Relaxed point defects in BaHfN2 (P4/nmm)

Each is one defect in a periodic cell, named by the atoms that it adds and removes. Nearby atoms may have rearranged, and its site needn't be the most stable one. Unless it was free, the lattice is the bulk crystal's, which may come from another functional.

N in place of one Ba atom (Ba15Hf16N33, charge +3), loosely relaxed in r2SCAN:
64
Lattice="-8.2648 -8.2648 0 8.2648 -8.2648 0 0 -8.2648 8.3941" pbc="T T T"
N 1.055 -13.384 0.022
N -5.125 -7.199 0.023
N 5.125 -5.217 0.03
N 3.043 -3.135 0.03
N 5.25 -9.252 0.212
N -0.991 -3.01 0.205
Hf -1.035 -13.436 0.725
Hf 3.124 -13.394 0.734
Hf -5.179 -9.289 0.724
Hf -1.072 -9.326 0.706
Hf 3.092 -9.292 0.711
Hf 7.361 -9.162 0.74
Hf -1.036 -5.163 0.708
Hf 3.047 -5.211 0.662
N -5.231 -13.493 2.645
N -1.171 -13.333 2.668
N 3.311 -13.209 2.695
N -5.073 -9.434 2.667
N -1.044 -9.303 2.658
N 3.083 -9.252 2.67
N -0.995 -5.182 2.666
Ba -3.219 -15.366 2.93
Ba -7.102 -11.473 2.941
Ba 0.997 -11.462 2.908
Ba 5.096 -11.428 2.863
Ba -3.09 -11.344 2.885
Ba -3.207 -7.25 2.913
N -0.203 -16.729 3.036
Ba 0.986 -7.275 2.965
N 0.315 -16.211 3.964
N 0.773 -15.76 4.972
Ba 3.204 -17.678 5.39
Ba 3.134 -13.395 5.4
Ba -1.15 -13.33 5.392
Ba -1.01 -9.27 5.416
Ba 7.229 -13.502 5.472
Ba -5.18 -13.435 5.534
Ba 3.014 -9.298 5.476
N 0.987 -19.595 5.701
Ba -1.319 -17.84 5.686
N -3.084 -15.521 5.697
N 5.13 -15.549 5.725
N 0.982 -11.39 5.723
N 5.075 -11.443 5.727
N -3.031 -11.292 5.778
N 1.074 -7.176 5.751
Hf -3.172 -19.697 7.715
Hf 1.032 -19.627 7.676
Hf 0.969 -15.556 7.654
Hf -3.105 -15.492 7.673
Hf 5.153 -15.513 7.688
Hf -7.175 -15.435 7.721
Hf 1.015 -11.374 7.686
Hf -3.049 -11.309 7.752
N 3.009 -15.53 8.243
N 0.997 -13.515 8.243
N -1.067 -19.638 8.34
N -3.116 -17.588 8.336
N 1.002 -17.525 8.346
N -1.004 -15.521 8.329
N 3.129 -19.592 8.36
N 7.246 -15.519 8.361
N -3.069 -13.393 8.369
N 1.007 -9.278 8.371

N in place of one Ba atom (Ba15Hf16N33, charge -1), loosely relaxed in r2SCAN:
64
Lattice="-8.2648 -8.2648 0 8.2648 -8.2648 0 0 -8.2648 8.3941" pbc="T T T"
N 1.063 -13.382 0.002
N 3.131 -11.338 0.02
N -3.089 -9.277 0.003
N -5.128 -7.202 0.013
N -3.086 -5.134 0.008
N 1.054 -9.288 0.108
N 5.237 -9.265 0.082
N -1.028 -7.212 0.073
N 3.135 -7.214 0.09
N 1.056 -5.131 0.068
Hf -1.023 -13.412 0.704
Hf 3.12 -13.405 0.744
Hf -5.166 -9.281 0.722
Hf -1.031 -9.288 0.74
Hf 7.287 -9.225 0.697
Hf -1.026 -5.129 0.724
Hf 3.125 -5.13 0.701
Hf 3.138 -9.286 0.754
N -1.154 -13.269 2.645
N -5.137 -13.396 2.688
N 3.274 -13.261 2.7
N -5.056 -9.421 2.664
N -1.018 -9.273 2.713
N 3.156 -9.272 2.724
N -1.01 -5.146 2.696
N -0.87 -18.051 2.809
N -1.052 -16.804 2.787
Ba -3.22 -15.31 2.929
Ba -7.062 -11.459 2.932
Ba 1.026 -11.423 2.906
Ba 5.129 -11.424 2.943
Ba -3.166 -7.223 2.912
Ba -3.055 -11.315 2.97
Ba 1.005 -7.242 2.963
Ba -0.908 -13.589 5.33
Ba 2.991 -17.448 5.359
Ba 3.01 -13.528 5.398
Ba -0.952 -17.462 5.498
Ba 7.232 -13.388 5.488
Ba -1.029 -9.295 5.478
Ba 3.136 -9.297 5.491
Ba -5.116 -13.376 5.556
N 1.071 -19.594 5.733
N -3.097 -15.456 5.727
N 5.13 -15.499 5.696
N 1.038 -11.381 5.691
N -3.09 -11.315 5.728
N 5.184 -11.328 5.701
N 1.089 -7.18 5.723
N 1.058 -15.5 5.882
Hf -3.085 -19.605 7.669
Hf 1.063 -19.595 7.705
Hf -7.2 -15.451 7.701
Hf -3.077 -15.472 7.7
Hf 5.173 -15.474 7.67
Hf 1.039 -11.363 7.667
Hf -3.06 -11.333 7.692
Hf 1.056 -15.483 7.811
N 7.244 -15.471 8.264
N -5.16 -19.604 8.367
N -1.019 -19.608 8.383
N 5.177 -13.415 8.361
N -1.007 -11.322 8.369
N 1.024 -9.28 8.358

N in place of one Ba atom (Ba15Hf16N33, charge -3), loosely relaxed in r2SCAN:
64
Lattice="-8.2648 -8.2648 0 8.2648 -8.2648 0 0 -8.2648 8.3941" pbc="T T T"
N -3.081 -13.413 0.006
N -5.156 -11.337 0.001
N 3.119 -11.347 0.029
N 5.202 -9.255 0.047
N -3.086 -5.141 0.027
N -1 -3.056 0.045
N 1.052 -9.288 0.067
N -1.027 -7.208 0.061
N 3.127 -7.202 0.119
N 1.056 -5.128 0.114
Hf -1.014 -13.406 0.715
Hf 3.091 -13.432 0.728
Hf -5.147 -9.27 0.716
Hf -1.029 -9.289 0.725
Hf 3.123 -9.282 0.753
Hf 7.308 -9.213 0.812
Hf -1.027 -5.133 0.75
Hf 3.128 -5.13 0.764
N -5.14 -13.399 2.737
N 3.155 -13.372 2.674
N -1.113 -13.223 2.651
N -4.964 -9.377 2.652
N -1.017 -9.279 2.697
N 3.061 -9.282 2.722
N -1.023 -5.199 2.72
N -0.422 -16.925 2.755
Ba -2.965 -15.548 2.92
Ba 1.028 -11.421 2.894
Ba -7.297 -11.204 2.919
N 6.832 -9.696 2.855
Ba -3.17 -7.228 2.895
Ba -3.103 -11.363 2.964
Ba 5.093 -11.432 2.954
Ba 1.064 -7.197 2.961
Ba 2.957 -17.394 5.307
Ba -0.872 -13.569 5.312
Ba -0.918 -17.444 5.377
Ba 3.012 -13.517 5.391
Ba -5.119 -13.388 5.489
Ba 7.241 -13.368 5.484
Ba -1.035 -9.296 5.5
Ba 3.157 -9.289 5.484
N 1.083 -19.579 5.705
N 5.139 -15.493 5.707
N -3.052 -15.443 5.703
N 1.034 -11.387 5.707
N 5.118 -11.4 5.731
N -3.075 -11.317 5.749
N 1.05 -7.198 5.719
N 1.098 -15.429 5.886
Hf -3.092 -19.618 7.688
Hf 1.065 -19.594 7.681
Hf -7.214 -15.472 7.699
Hf -3.068 -15.461 7.68
Hf 5.171 -15.485 7.688
Hf 1.04 -11.354 7.688
Hf -3.063 -11.32 7.717
Hf 1.062 -15.463 7.807
N -5.129 -15.477 8.344
N 7.23 -15.48 8.321
N 1.043 -9.293 8.337
N 1.048 -21.654 8.351
N -1.01 -19.611 8.365
N -3.085 -17.534 8.368

N in place of one Ba atom (Ba15Hf16N33, charge +4, atomic moments summing to 0.7 μB), loosely relaxed in r2SCAN:
64
Lattice="-8.2648 -8.2648 0 8.2648 -8.2648 0 0 -8.2648 8.3941" pbc="T T T"
N 1.041 -13.383 0.034
N -7.243 -9.28 0.002
N -5.128 -7.217 0.039
N 5.134 -5.209 0.026
N 3.05 -3.125 0.029
N 5.25 -9.252 0.211
N -0.991 -3.013 0.209
Hf -1.043 -13.416 0.698
Hf 3.12 -13.397 0.731
Hf -5.159 -9.298 0.696
Hf -1.07 -9.323 0.694
Hf 3.092 -9.291 0.708
Hf 7.358 -9.167 0.74
Hf -1.036 -5.166 0.709
Hf 3.046 -5.212 0.651
N -5.235 -13.493 2.632
N -1.05 -9.308 2.644
N -1.218 -13.268 2.68
N 3.311 -13.208 2.688
N -5.014 -9.474 2.684
N 3.077 -9.251 2.667
N -0.997 -5.193 2.668
Ba -3.254 -15.384 2.938
Ba -7.128 -11.511 2.943
Ba -3.101 -11.356 2.858
Ba 1.024 -11.433 2.922
Ba 5.099 -11.424 2.867
Ba -3.172 -7.227 2.921
N -0.192 -16.717 3.029
Ba 0.981 -7.281 2.969
N 0.327 -16.203 3.96
N 0.781 -15.754 4.97
Ba 3.226 -17.695 5.429
Ba 3.125 -13.398 5.388
Ba -1.168 -13.311 5.42
Ba -1.015 -9.273 5.415
Ba 7.232 -13.505 5.468
Ba -5.181 -13.441 5.523
Ba 3.015 -9.3 5.461
N 0.995 -19.597 5.698
Ba -1.319 -17.837 5.674
N 5.137 -15.55 5.729
N -3.087 -15.518 5.696
N 0.977 -11.385 5.731
N 5.075 -11.448 5.714
N -3.035 -11.297 5.784
N 1.071 -7.183 5.767
Hf 0.973 -15.553 7.647
Hf -3.171 -19.697 7.697
Hf 1.034 -19.624 7.67
Hf -3.104 -15.489 7.669
Hf 5.156 -15.515 7.689
Hf -7.182 -15.439 7.737
Hf 1.013 -11.373 7.691
Hf -3.051 -11.311 7.762
N 3.013 -15.528 8.244
N 0.997 -13.513 8.248
N -1.073 -19.646 8.331
N -3.127 -17.593 8.328
N 1.001 -17.525 8.341
N -1.006 -15.521 8.322
N -1.021 -23.77 8.392
N 3.124 -19.593 8.361
N -3.071 -13.398 8.368

N in place of one Ba atom (Ba15Hf16N33, charge +2, atomic moments summing to 0.7 μB), loosely relaxed in r2SCAN:
64
Lattice="-8.2648 -8.2648 0 8.2648 -8.2648 0 0 -8.2648 8.3941" pbc="T T T"
N -1.014 -15.512 0.022
N 1.058 -13.381 0.036
N -7.251 -9.27 0.032
N -5.122 -7.199 0.03
N 5.123 -5.219 0.016
N 3.041 -3.135 0.017
N 5.255 -9.24 0.26
N -0.979 -3.004 0.252
Hf 3.034 -5.224 0.627
Hf -1.039 -13.422 0.729
Hf 3.133 -13.388 0.738
Hf -5.164 -9.293 0.73
Hf -1.068 -9.324 0.681
Hf 3.092 -9.278 0.7
Hf -1.02 -5.162 0.699
Hf 7.393 -9.129 0.871
N -5.25 -13.51 2.61
N -1.049 -9.31 2.637
N -1.185 -13.276 2.667
N 3.331 -13.192 2.693
N -5.015 -9.45 2.667
N 3.059 -9.24 2.663
N -0.986 -5.202 2.661
Ba -3.184 -15.379 2.915
Ba 0.997 -11.45 2.907
Ba -7.12 -11.434 2.921
Ba -3.099 -11.362 2.9
Ba 5.12 -11.399 2.864
Ba -3.193 -7.25 2.905
Ba 0.979 -7.279 2.962
N -0.353 -16.883 3.194
N 0.382 -16.113 3.919
N 0.641 -15.89 5.159
Ba 3.159 -17.635 5.378
Ba -1.112 -13.372 5.374
Ba 3.106 -13.419 5.398
Ba -1.008 -9.268 5.421
Ba 7.241 -13.498 5.462
Ba -5.165 -13.423 5.51
Ba 3.027 -9.289 5.466
Ba -1.285 -17.811 5.645
N 1.018 -19.649 5.688
N 5.164 -15.555 5.721
N -3.126 -15.494 5.683
N 5.057 -11.466 5.714
N 0.977 -11.353 5.721
N -3.019 -11.274 5.797
N 1.074 -7.18 5.77
Hf 0.945 -15.581 7.529
Hf -3.169 -19.694 7.697
Hf 1.042 -19.631 7.659
Hf -3.105 -15.483 7.655
Hf 5.16 -15.524 7.688
Hf -7.179 -15.438 7.742
Hf 1.005 -11.366 7.688
Hf -3.032 -11.292 7.772
N 3.008 -15.537 8.185
N 0.99 -13.515 8.183
N -1.06 -19.641 8.319
N -3.117 -17.581 8.319
N 1 -17.53 8.311
N -1.006 -15.523 8.3
N 3.135 -19.584 8.369
N -3.058 -13.388 8.375

N in place of one Ba atom (Ba15Hf16N33, charge -2, atomic moments summing to 0.7 μB), loosely relaxed in r2SCAN:
64
Lattice="-8.2648 -8.2648 0 8.2648 -8.2648 0 0 -8.2648 8.3941" pbc="T T T"
N 1.06 -13.38 0.009
N 3.123 -11.34 0.035
N -3.089 -9.274 0.009
N -5.129 -7.202 0.006
N -3.09 -5.139 0.01
N 1.056 -9.282 0.096
N 5.227 -9.274 0.057
N -1.025 -7.207 0.063
N 3.136 -7.211 0.076
N 1.054 -5.13 0.062
Hf -1.014 -13.406 0.719
Hf -5.167 -9.271 0.732
Hf -1.026 -9.283 0.735
Hf -1.026 -5.128 0.724
Hf 3.125 -5.128 0.698
Hf 3.118 -13.408 0.754
Hf 3.135 -9.278 0.75
Hf 7.279 -9.242 0.758
N -5.143 -13.396 2.67
N 3.262 -13.289 2.705
N -1.136 -13.242 2.659
N -5.036 -9.4 2.673
N -1.006 -9.267 2.71
N 3.111 -9.27 2.722
N -1.015 -5.189 2.695
N -0.814 -18.211 2.762
N -1.223 -16.902 2.79
Ba -3.201 -15.296 2.937
Ba -7.047 -11.467 2.949
Ba 1.028 -11.418 2.903
Ba -3.167 -7.208 2.908
Ba 1.021 -7.229 2.95
Ba -3.058 -11.308 2.967
Ba 5.128 -11.344 2.957
Ba -0.896 -13.566 5.334
Ba -0.927 -17.476 5.403
Ba 3.002 -17.429 5.355
Ba 3.022 -13.519 5.392
Ba -5.112 -13.391 5.544
Ba 7.242 -13.361 5.48
Ba -1.026 -9.3 5.505
Ba 3.139 -9.272 5.501
N 1.1 -19.605 5.742
N 5.155 -15.488 5.703
N -3.09 -15.444 5.733
N 1.05 -11.374 5.69
N -3.108 -11.312 5.728
N 5.168 -11.331 5.708
N 1.069 -7.181 5.735
N 1.062 -15.481 5.861
Hf -3.084 -19.599 7.675
Hf 1.062 -19.595 7.711
Hf -7.213 -15.459 7.721
Hf -3.078 -15.471 7.702
Hf 5.185 -15.477 7.682
Hf 1.036 -11.351 7.671
Hf -3.067 -11.333 7.696
Hf 1.057 -15.479 7.79
N 7.241 -15.469 8.303
N -1.013 -11.331 8.339
N -3.076 -21.673 8.365
N -5.156 -19.594 8.369
N -1.018 -19.605 8.384
N 1.03 -9.281 8.36

N in place of one Hf atom (Ba16Hf15N33, charge +1), loosely relaxed in r2SCAN:
64
Lattice="-8.2648 -8.2648 0 8.2648 -8.2648 0 0 -8.2648 8.3941" pbc="T T T"
N -1.033 -15.496 0.002
N -2.99 -9.212 0.004
N -2.99 -5.25 0.006
N 1.048 -13.471 0.075
N -1.033 -11.397 0.082
N -7.217 -9.255 0.075
N -1.033 -3.065 0.083
N 1.066 -9.502 0.246
N 1.066 -4.962 0.244
N 3.301 -7.231 0.368
Hf -1.041 -13.451 0.737
Hf 3.121 -13.461 0.707
Hf -0.947 -9.427 0.743
Hf -5.143 -9.268 0.705
Hf 7.224 -9.276 0.737
Hf -0.947 -5.034 0.744
Hf 3.095 -9.281 0.76
Hf 3.094 -5.181 0.761
N -1.008 -17.519 2.717
N -1.007 -13.474 2.716
N 3.109 -13.49 2.685
N -5.114 -13.342 2.747
N 3.154 -9.386 2.745
N -1.022 -9.298 2.7
N -5.154 -9.238 2.684
Ba 1.094 -7.234 2.682
N -1.019 -5.167 2.7
Ba -3.129 -15.496 2.892
Ba 1.005 -15.496 2.868
Ba 1.068 -11.38 2.914
Ba 5.13 -11.39 2.891
Ba -7.197 -11.347 2.911
Ba -3.135 -11.339 2.891
Ba -3.123 -7.231 2.984
Ba -1.18 -17.759 5.418
Ba -1.179 -13.232 5.417
Ba 7.247 -13.483 5.453
Ba -5.226 -13.443 5.454
Ba 3.041 -9.284 5.45
Ba -1.018 -9.246 5.452
Ba 3.161 -17.64 5.556
Ba 3.161 -13.352 5.555
N 1.003 -19.563 5.75
N -3.074 -15.495 5.677
N 5.002 -15.495 5.743
N 5.161 -11.394 5.716
N -3.104 -11.334 5.715
N 1.005 -7.232 5.7
N 1.005 -11.427 5.752
N 0.85 -15.494 6.214
N 0.119 -15.495 7.122
Hf -3.169 -15.496 7.625
Hf 1.068 -19.662 7.742
Hf -3.088 -19.633 7.705
Hf -7.242 -15.495 7.672
Hf 5.143 -15.496 7.743
Hf -3.087 -11.359 7.704
Hf 1.066 -11.33 7.743
N -0.693 -15.494 8.007
N -5.147 -15.496 8.275
N -3.076 -21.655 8.361
N 3.161 -19.71 8.371
N -5.104 -19.548 8.37
N 5.19 -17.602 8.359

N in place of one Hf atom (Ba16Hf15N33, charge -1), loosely relaxed in r2SCAN:
64
Lattice="-8.2648 -8.2648 0 8.2648 -8.2648 0 0 -8.2648 8.3941" pbc="T T T"
N -1.027 -15.495 0.014
N 1.031 -13.442 0.027
N -7.233 -9.288 0.025
N -5.18 -7.231 0.03
N 1.029 -9.479 0.303
N -1.219 -7.233 0.314
N 3.281 -7.232 0.307
N 1.03 -4.984 0.305
Hf -1.048 -13.422 0.704
Hf 3.104 -13.418 0.707
Hf -5.161 -9.308 0.706
Hf 7.216 -9.305 0.693
Hf -1.018 -9.279 0.765
Hf 3.073 -9.278 0.757
Hf -1.018 -5.186 0.757
Hf 3.075 -5.185 0.75
Ba 1.019 -7.231 2.534
N -1.022 -17.543 2.684
N -5.114 -13.379 2.743
N -1.019 -13.45 2.693
N 3.08 -13.443 2.696
N -5.181 -9.285 2.694
N 3.149 -9.348 2.749
N -1.082 -5.116 2.75
Ba 1.026 -15.499 2.785
N -1.08 -9.346 2.758
Ba -3.124 -15.493 2.902
Ba -7.238 -11.378 2.902
Ba -3.107 -11.364 2.862
Ba 5.154 -11.368 2.866
Ba 1.026 -11.347 2.901
Ba -3.092 -7.229 2.906
Ba -1.158 -17.681 5.493
Ba 3.222 -17.69 5.497
Ba -5.204 -13.471 5.454
Ba 7.269 -13.467 5.459
Ba -1.158 -13.307 5.504
Ba 3.224 -13.299 5.5
Ba -0.997 -9.262 5.472
Ba 3.062 -9.256 5.46
N 1.028 -19.51 5.74
N -2.973 -15.496 5.747
N 5.042 -15.496 5.732
N 1.028 -11.483 5.738
N -3.101 -11.367 5.684
N 5.168 -11.357 5.689
N 1.042 -7.232 5.72
N 1.034 -15.495 5.87
N 1.038 -15.498 7.016
Hf -3.1 -19.626 7.691
Hf 1.032 -19.611 7.743
Hf -7.231 -15.497 7.69
Hf -3.086 -15.495 7.748
Hf 5.141 -15.497 7.735
Hf -3.1 -11.365 7.686
Hf 1.03 -11.383 7.741
N -3.083 -21.672 8.371
N -5.147 -19.612 8.372
N -1.059 -19.646 8.381
N 3.118 -19.644 8.374
N -3.116 -17.584 8.385
N 5.177 -17.586 8.374
N -3.119 -13.407 8.382
N -1.061 -11.347 8.38

N in place of one Hf atom (Ba16Hf15N33, charge -3, atomic moments summing to 1.2 μB), loosely relaxed in r2SCAN:
64
Lattice="-8.2648 -8.2648 0 8.2648 -8.2648 0 0 -8.2648 8.3941" pbc="T T T"
N -1.028 -15.5 0.013
N 1.035 -13.439 0.016
N -7.231 -9.295 0.016
N -5.172 -7.234 0.012
N 1.035 -9.514 0.402
N -1.247 -7.232 0.414
N 3.324 -7.233 0.418
N 1.034 -4.946 0.421
Hf -1.06 -13.407 0.685
Hf 3.124 -13.406 0.69
Hf -5.14 -9.326 0.688
Hf 7.202 -9.327 0.688
Hf -1.017 -9.284 0.789
Hf 3.083 -9.283 0.792
Hf -1.019 -5.181 0.794
Hf 3.083 -5.183 0.791
Ba 1.031 -15.501 2.585
Ba 1.024 -7.233 2.563
N -1.055 -17.588 2.663
N -1.054 -13.411 2.659
N 3.125 -13.407 2.664
N -5.138 -9.325 2.663
N -5.096 -13.37 2.782
N -1.085 -9.36 2.78
N 3.164 -9.362 2.783
N -1.09 -5.106 2.785
Ba -3.1 -15.498 2.928
Ba -7.234 -11.358 2.927
Ba -3.101 -11.368 2.945
Ba 1.029 -11.373 2.925
Ba 5.166 -11.363 2.934
Ba -3.114 -7.234 2.922
N 1.035 -15.515 5.081
Ba -1.006 -17.538 5.535
Ba 3.077 -17.542 5.524
Ba -1.006 -13.457 5.522
Ba 3.078 -13.455 5.519
Ba -5.169 -13.44 5.482
Ba 7.24 -13.437 5.488
Ba -1.02 -9.294 5.483
Ba 3.091 -9.288 5.485
N 5.076 -15.5 5.749
N -3.101 -11.362 5.677
N 5.166 -11.363 5.672
N 1.043 -7.232 5.715
N 1.034 -19.54 5.753
N -2.997 -15.499 5.758
N 1.034 -11.459 5.752
N 1.042 -15.442 6.331
Hf -3.096 -19.63 7.659
Hf -7.23 -15.499 7.676
Hf -3.097 -11.367 7.664
Hf 1.037 -19.619 7.754
Hf -3.084 -15.498 7.759
Hf 5.155 -15.498 7.752
Hf 1.038 -11.38 7.755
N -1.056 -19.645 8.358
N 3.123 -19.645 8.358
N -3.11 -17.588 8.362
N 5.18 -17.589 8.353
N -3.112 -13.41 8.36
N 5.182 -13.407 8.351
N -1.056 -11.352 8.355
N 3.125 -11.352 8.355

N in place of one Hf atom (Ba16Hf15N33, charge -5), loosely relaxed in r2SCAN:
64
Lattice="-8.2648 -8.2648 0 8.2648 -8.2648 0 0 -8.2648 8.3941" pbc="T T T"
N 1.035 -9.522 0.44
N -1.253 -7.236 0.444
N 3.338 -7.237 0.465
N 1.034 -4.938 0.46
Hf -1.069 -13.402 0.669
Hf 3.126 -13.402 0.671
Hf -5.141 -9.332 0.674
Hf 7.199 -9.33 0.674
Hf -1.018 -9.287 0.807
Hf 3.085 -9.284 0.808
Hf -1.018 -5.181 0.808
Hf 3.081 -5.187 0.811
N -1.071 -17.606 2.633
Ba 1.023 -15.499 2.553
N -1.076 -13.389 2.626
N 3.148 -13.389 2.628
N -5.122 -9.342 2.633
Ba 1.024 -7.234 2.583
N -5.087 -13.369 2.802
N -1.09 -9.373 2.798
N 3.175 -9.37 2.798
N -1.092 -5.101 2.801
Ba 1.03 -11.416 2.949
Ba -3.161 -7.232 2.944
Ba -3.057 -15.495 2.962
Ba -3.11 -11.369 2.995
Ba 5.163 -11.364 2.99
Ba -7.233 -11.308 2.955
N 1.04 -15.494 4.909
Ba 2.914 -17.371 5.545
Ba 2.931 -13.601 5.529
Ba -5.144 -13.411 5.5
Ba 7.213 -13.415 5.497
Ba -1.049 -9.314 5.495
Ba 3.116 -9.317 5.498
Ba -0.827 -17.36 5.578
Ba -0.843 -13.615 5.557
N -3.095 -11.363 5.683
N 5.161 -11.366 5.683
N 1.044 -7.229 5.685
N 1.026 -19.57 5.756
N -3.037 -15.507 5.761
N 5.105 -15.508 5.755
N 1.025 -11.427 5.758
N 1.065 -15.465 6.247
Hf -7.232 -15.498 7.645
Hf -3.098 -19.63 7.654
Hf -3.095 -11.367 7.655
Hf 1.038 -19.619 7.755
Hf -3.086 -15.5 7.76
Hf 5.156 -15.499 7.754
Hf 1.037 -11.378 7.757
N 5.176 -13.409 8.345
N 1.033 -21.7 8.365
N -1.057 -19.642 8.357
N 3.124 -19.645 8.351
N -3.11 -17.587 8.37
N 5.181 -17.591 8.355
N -5.17 -15.5 8.36
N 7.232 -15.5 8.367
N -3.109 -13.414 8.359
N -1.055 -11.357 8.363
N 3.122 -11.356 8.359
N 1.033 -9.299 8.364

N in place of one Hf atom (Ba16Hf15N33, charge -2, atomic moments summing to 0.6 μB), loosely relaxed in r2SCAN:
64
Lattice="-8.2648 -8.2648 0 8.2648 -8.2648 0 0 -8.2648 8.3941" pbc="T T T"
N -1.023 -15.496 0.02
N 1.034 -13.444 0.023
N -7.227 -9.29 0.027
N -5.176 -7.235 0.024
N 1.031 -9.5 0.357
N -1.239 -7.234 0.376
N 3.308 -7.233 0.37
N 1.033 -4.959 0.376
Hf -1.052 -13.413 0.696
Hf 3.118 -13.41 0.698
Hf -5.145 -9.32 0.697
Hf 7.209 -9.319 0.686
Hf -1.014 -9.28 0.783
Hf 3.074 -9.279 0.768
Hf -1.015 -5.188 0.775
Hf 3.077 -5.188 0.773
Ba 1.023 -7.232 2.539
Ba 1.034 -15.5 2.632
N -1.041 -17.569 2.669
N -1.034 -13.43 2.684
N 3.111 -13.417 2.679
N -5.157 -9.307 2.685
N -5.101 -13.373 2.764
N -1.086 -9.358 2.775
N 3.157 -9.357 2.761
N -1.09 -5.109 2.768
Ba -3.12 -15.512 2.913
Ba -7.249 -11.378 2.914
Ba -3.102 -11.369 2.868
Ba 1.037 -11.356 2.904
Ba 5.165 -11.36 2.92
Ba -3.095 -7.226 2.907
N 1.058 -15.519 5.295
Ba 3.196 -17.664 5.501
Ba -1.066 -17.595 5.537
Ba -5.194 -13.465 5.462
Ba 3.137 -13.396 5.537
Ba 7.253 -13.443 5.47
Ba -1.13 -13.34 5.5
Ba -0.997 -9.269 5.48
Ba 3.089 -9.278 5.464
N 1.038 -19.53 5.747
N 5.066 -15.506 5.742
N 1.025 -11.47 5.747
N -3.095 -11.366 5.668
N 5.168 -11.364 5.674
N 1.047 -7.233 5.709
N -2.988 -15.491 5.753
N 1.06 -15.445 6.484
Hf -3.096 -19.63 7.665
Hf -7.229 -15.499 7.673
Hf 5.149 -15.501 7.747
Hf -3.098 -11.366 7.667
Hf 1.038 -19.613 7.751
Hf -3.081 -15.494 7.756
Hf 1.031 -11.384 7.753
N -3.08 -21.672 8.362
N -5.141 -19.615 8.362
N -1.057 -19.646 8.368
N 3.124 -19.645 8.362
N -3.112 -17.589 8.369
N 5.18 -17.591 8.36
N -3.114 -13.405 8.367
N -1.061 -11.352 8.365

N in place of one Hf atom (Ba16Hf15N33, charge -4, atomic moments summing to 0.6 μB), loosely relaxed in r2SCAN:
64
Lattice="-8.2648 -8.2648 0 8.2648 -8.2648 0 0 -8.2648 8.3941" pbc="T T T"
N 1.036 -9.533 0.45
N -1.239 -7.233 0.417
N 3.32 -7.233 0.425
N 1.035 -4.933 0.452
Hf -1.068 -13.404 0.68
Hf 3.13 -13.405 0.683
Hf -5.135 -9.326 0.681
Hf 7.197 -9.328 0.681
Hf -1.014 -9.285 0.798
Hf 3.081 -9.283 0.797
Hf -1.014 -5.181 0.799
Hf 3.08 -5.183 0.796
N -1.07 -17.6 2.648
Ba 1.018 -15.498 2.572
N -1.071 -13.396 2.646
N 3.141 -13.405 2.65
N -5.125 -9.326 2.648
Ba 1.021 -7.232 2.566
N -5.088 -13.369 2.788
N -1.092 -9.367 2.79
N 3.176 -9.361 2.788
N -1.095 -5.099 2.791
Ba -3.08 -15.497 2.942
Ba 1.033 -11.397 2.936
Ba -7.23 -11.335 2.937
Ba -3.126 -7.234 2.933
Ba -3.11 -11.365 2.962
Ba 5.155 -11.365 2.961
N 1.031 -15.5 4.992
Ba 2.972 -17.471 5.541
Ba 2.975 -13.52 5.538
Ba -5.154 -13.423 5.493
Ba 7.223 -13.431 5.493
Ba -1.042 -9.299 5.493
Ba 3.11 -9.306 5.493
Ba -0.903 -17.467 5.556
Ba -0.898 -13.531 5.555
N 5.074 -15.498 5.75
N -3.099 -11.362 5.674
N 5.167 -11.366 5.674
N 1.045 -7.232 5.702
N 1.03 -19.571 5.758
N -3.004 -15.498 5.757
N 1.03 -11.423 5.758
N 1.054 -15.489 6.288
Hf -3.097 -19.629 7.653
Hf -7.23 -15.498 7.664
Hf -3.097 -11.366 7.654
Hf 1.038 -19.624 7.76
Hf -3.076 -15.498 7.756
Hf 5.148 -15.498 7.75
Hf 1.038 -11.372 7.76
N 5.181 -17.588 8.348
N 5.181 -13.407 8.345
N 1.036 -21.699 8.386
N -1.056 -19.642 8.355
N 3.125 -19.644 8.356
N -3.108 -17.586 8.359
N -5.168 -15.498 8.386
N 7.234 -15.498 8.392
N -3.108 -13.41 8.359
N -1.057 -11.354 8.355
N 3.126 -11.352 8.354
N 1.035 -9.297 8.384

Ba in place of one N atom (Ba17Hf16N31, charge +1), loosely relaxed in r2SCAN:
64
Lattice="-8.2648 -8.2648 0 8.2648 -8.2648 0 0 -8.2648 8.3941" pbc="T T T"
N -3.098 -13.436 0.043
N 5.166 -9.293 0.043
N -5.145 -11.365 0.094
N 3.12 -11.364 0.094
N -1.006 -7.232 0.165
N 1.086 -9.326 0.268
N 3.149 -7.232 0.3
N 1.086 -5.137 0.268
Hf 3.14 -13.462 0.629
Hf -5.125 -9.266 0.629
Hf -1.032 -13.396 0.657
Hf -1.031 -9.333 0.723
Hf 7.233 -9.332 0.658
Hf -1.031 -5.131 0.722
Hf 3.141 -9.325 0.862
Hf 3.142 -5.14 0.862
Ba 1.066 -15.495 2.444
N -1.023 -17.636 2.609
N 3.135 -13.532 2.596
N -1.025 -13.357 2.608
N -5.133 -9.197 2.596
N -1.084 -9.362 2.705
N -1.086 -5.102 2.705
N -5.087 -13.377 2.832
N 3.175 -9.352 2.832
Ba -3.007 -15.499 2.945
Ba 5.093 -11.468 2.854
Ba 1.029 -11.419 2.904
Ba -7.237 -11.315 2.906
Ba -3.171 -11.256 2.854
Ba -3.106 -7.236 2.897
Ba 1.029 -7.229 2.985
Ba -1.312 -18.201 5.349
Ba 0.06 -15.494 5.308
Ba -1.308 -12.792 5.349
Ba 3.097 -17.54 5.427
Ba 3.09 -13.453 5.428
Ba 7.204 -13.51 5.486
Ba -5.197 -13.409 5.498
Ba 3.074 -9.321 5.5
Ba -1.068 -9.217 5.486
N 1.086 -19.553 5.734
N -2.681 -15.496 5.663
N 4.967 -11.557 5.716
N 1.086 -11.437 5.734
N -3.298 -11.174 5.716
N 0.968 -7.234 5.661
N 5.141 -15.494 5.772
Hf -7.225 -15.497 7.61
Hf -2.962 -15.497 7.627
Hf -3.154 -19.69 7.694
Hf 1.065 -19.6 7.712
Hf 5.154 -15.497 7.748
Hf 1.065 -11.393 7.712
Hf -3.154 -11.303 7.693
Hf 1.149 -15.497 8.149
N -5.123 -15.497 8.209
N 1.063 -21.687 8.313
N -1.031 -19.624 8.263
N -3.074 -17.578 8.289
N -3.074 -13.415 8.289
N -1.031 -11.369 8.264
N 1.063 -9.307 8.313
N -1.022 -23.761 8.387
